Relaxed structures: Cd3In2GaP3Se3

Biaxial strain was applied to Cd3In2GaP3Se3 in the (010) plane. Positive strain is tensile. Indices refer to the conventional cell of the ordered crystal (Cm). On the hexagonal axes of the simpler crystal in which Ga and In aren't told apart, (010) is of the type {11-20}. The atoms and the rest of the lattice relaxed, so that the only stress is the imposed one.

Cd3In2GaP3Se3 (Cm), -0.8% biaxial strain in the (010) plane, relaxed in HSE06:
{"group": "Cm", "cell": {"a": 7.15, "b": 12.569, "c": 7.308, "beta": 109.02}, "sites": [["Cd", "2a", 0.335, 0, 0.0025], ["Cd", "4b", 0.3348, 0.3385, 0.0015], ["Ga", "2a", 0.3245, 0.5, 0.4708], ["In", "4b", 0.325, 0.1673, 0.472], ["P", "2a", 0.4716, 0, 0.3692], ["P", "4b", 0.4474, 0.3422, 0.3673], ["Se", "2a", 0.4458, 0.5, 0.8298], ["Se", "4b", 0.4474, 0.1687, 0.8521]]}

Cd3In2GaP3Se3 (Cm), -0.8% biaxial strain in the (010) plane, relaxed in PBEsol:
{"group": "Cm", "cell": {"a": 7.103, "b": 12.493, "c": 7.251, "beta": 109.04}, "sites": [["Cd", "2a", 0.3316, 0, 0.9972], ["Cd", "4b", 0.3318, 0.3387, 0.9984], ["Ga", "2a", 0.3422, 0.5, 0.5295], ["In", "4b", 0.3417, 0.1674, 0.5284], ["P", "2a", 0.195, 0, 0.6318], ["P", "4b", 0.2199, 0.3425, 0.6339], ["Se", "2a", 0.2203, 0.5, 0.1692], ["Se", "4b", 0.219, 0.1688, 0.1463]]}

Cd3In2GaP3Se3 (Cm), -0.8% biaxial strain in the (010) plane, relaxed in r2SCAN:
{"group": "Cm", "cell": {"a": 7.139, "b": 12.554, "c": 7.306, "beta": 108.99}, "sites": [["Cd", "2a", 0.3316, 0, 0.9966], ["Cd", "4b", 0.3315, 0.3388, 0.9977], ["Ga", "2a", 0.3423, 0.5, 0.5297], ["In", "4b", 0.3417, 0.1673, 0.5281], ["P", "2a", 0.1944, 0, 0.631], ["P", "4b", 0.2198, 0.3427, 0.633], ["Se", "2a", 0.2211, 0.5, 0.1713], ["Se", "4b", 0.2194, 0.1688, 0.1478]]}

Cd3In2GaP3Se3 (Cm), +0.8% biaxial strain in the (010) plane, relaxed in HSE06:
{"group": "Cm", "cell": {"a": 7.265, "b": 12.418, "c": 7.426, "beta": 109.02}, "sites": [["Cd", "2a", 0.3335, 0, 0.9964], ["Cd", "4b", 0.3336, 0.3384, 0.9973], ["Ga", "2a", 0.3427, 0.5, 0.5286], ["In", "4b", 0.3426, 0.167, 0.5264], ["P", "2a", 0.1941, 0, 0.6321], ["P", "4b", 0.2181, 0.3421, 0.6337], ["Se", "2a", 0.2198, 0.5, 0.1713], ["Se", "4b", 0.2175, 0.1685, 0.1492]]}

Cd3In2GaP3Se3 (Cm), +0.8% biaxial strain in the (010) plane, relaxed in PBEsol:
{"group": "Cm", "cell": {"a": 7.218, "b": 12.332, "c": 7.368, "beta": 109.04}, "sites": [["Cd", "2a", 0.3335, 0, 0.996], ["Cd", "4b", 0.3335, 0.3387, 0.9971], ["Ga", "2a", 0.3429, 0.5, 0.5288], ["In", "4b", 0.3428, 0.1671, 0.5268], ["P", "2a", 0.194, 0, 0.6333], ["P", "4b", 0.2188, 0.3423, 0.6351], ["Se", "2a", 0.2191, 0.5, 0.1703], ["Se", "4b", 0.2171, 0.1687, 0.1476]]}

Cd3In2GaP3Se3 (Cm), +0.8% biaxial strain in the (010) plane, relaxed in r2SCAN:
{"group": "Cm", "cell": {"a": 7.254, "b": 12.398, "c": 7.424, "beta": 108.99}, "sites": [["Cd", "2a", 0.333, 0, 0.0046], ["Cd", "4b", 0.3334, 0.3388, 0.0034], ["Ga", "2a", 0.3239, 0.5, 0.4709], ["In", "4b", 0.3241, 0.167, 0.4735], ["P", "2a", 0.4734, 0, 0.3677], ["P", "4b", 0.448, 0.3425, 0.3659], ["Se", "2a", 0.4466, 0.5, 0.8275], ["Se", "4b", 0.4491, 0.1686, 0.851]]}

Cd3In2GaP3Se3 (Cm), +1.6% biaxial strain in the (010) plane, relaxed in HSE06:
{"group": "Cm", "cell": {"a": 7.323, "b": 12.349, "c": 7.485, "beta": 109.02}, "sites": [["Cd", "2a", 0.3324, 0, 0.0041], ["Cd", "4b", 0.3323, 0.3384, 0.0031], ["Ga", "2a", 0.3238, 0.5, 0.4716], ["In", "4b", 0.3237, 0.1669, 0.4743], ["P", "2a", 0.4729, 0, 0.3674], ["P", "4b", 0.449, 0.342, 0.3658], ["Se", "2a", 0.4473, 0.5, 0.8283], ["Se", "4b", 0.4499, 0.1684, 0.8503]]}

Cd3In2GaP3Se3 (Cm), +1.6% biaxial strain in the (010) plane, relaxed in PBEsol:
{"group": "Cm", "cell": {"a": 7.275, "b": 12.258, "c": 7.426, "beta": 109.04}, "sites": [["Cd", "2a", 0.3324, 0, 0.0045], ["Cd", "4b", 0.3324, 0.3387, 0.0034], ["Ga", "2a", 0.3235, 0.5, 0.4715], ["In", "4b", 0.3234, 0.1669, 0.474], ["P", "2a", 0.473, 0, 0.366], ["P", "4b", 0.4483, 0.3423, 0.3643], ["Se", "2a", 0.4482, 0.5, 0.8292], ["Se", "4b", 0.4505, 0.1686, 0.8519]]}

Cd3In2GaP3Se3 (Cm), +1.6% biaxial strain in the (010) plane, relaxed in r2SCAN:
{"group": "Cm", "cell": {"a": 7.312, "b": 12.328, "c": 7.483, "beta": 108.99}, "sites": [["Cd", "2a", 0.3322, 0, 0.005], ["Cd", "4b", 0.3326, 0.3387, 0.0039], ["Ga", "2a", 0.3237, 0.5, 0.4712], ["In", "4b", 0.3236, 0.1669, 0.4743], ["P", "2a", 0.4738, 0, 0.3671], ["P", "4b", 0.4485, 0.3424, 0.3654], ["Se", "2a", 0.4471, 0.5, 0.8271], ["Se", "4b", 0.4499, 0.1685, 0.8504]]}

Cd3In2GaP3Se3 (Cm), +1.6% biaxial strain in the (010) plane, other dimensions held, relaxed in HSE06:
{"group": "Cm", "cell": {"a": 7.323, "b": 12.491, "c": 7.485, "beta": 109.02}, "sites": [["Cd", "2a", 0.3333, 0, 0.0033], ["Cd", "4b", 0.3328, 0.3383, 0.0025], ["Ga", "2a", 0.324, 0.5, 0.4714], ["In", "4b", 0.3241, 0.167, 0.4739], ["P", "2a", 0.4724, 0, 0.3677], ["P", "4b", 0.4485, 0.342, 0.3662], ["Se", "2a", 0.4469, 0.5, 0.8291], ["Se", "4b", 0.4494, 0.1685, 0.8508]]}

Cd3In2GaP3Se3 (Cm), +1.6% biaxial strain in the (010) plane, other dimensions held, relaxed in PBEsol:
{"group": "Cm", "cell": {"a": 7.275, "b": 12.41, "c": 7.426, "beta": 109.04}, "sites": [["Cd", "2a", 0.3333, 0, 0.0036], ["Cd", "4b", 0.3329, 0.3386, 0.0027], ["Ga", "2a", 0.3238, 0.5, 0.4712], ["In", "4b", 0.3239, 0.167, 0.4735], ["P", "2a", 0.4724, 0, 0.3664], ["P", "4b", 0.4478, 0.3423, 0.3648], ["Se", "2a", 0.4476, 0.5, 0.8301], ["Se", "4b", 0.4498, 0.1686, 0.8525]]}

Cd3In2GaP3Se3 (Cm), +1.6% biaxial strain in the (010) plane, other dimensions held, relaxed in r2SCAN:
{"group": "Cm", "cell": {"a": 7.312, "b": 12.474, "c": 7.483, "beta": 108.99}, "sites": [["Cd", "2a", 0.3332, 0, 0.0042], ["Cd", "4b", 0.3332, 0.3387, 0.0032], ["Ga", "2a", 0.3239, 0.5, 0.471], ["In", "4b", 0.3241, 0.167, 0.4739], ["P", "2a", 0.4732, 0, 0.3675], ["P", "4b", 0.448, 0.3425, 0.3658], ["Se", "2a", 0.4467, 0.5, 0.8279], ["Se", "4b", 0.4493, 0.1686, 0.851]]}
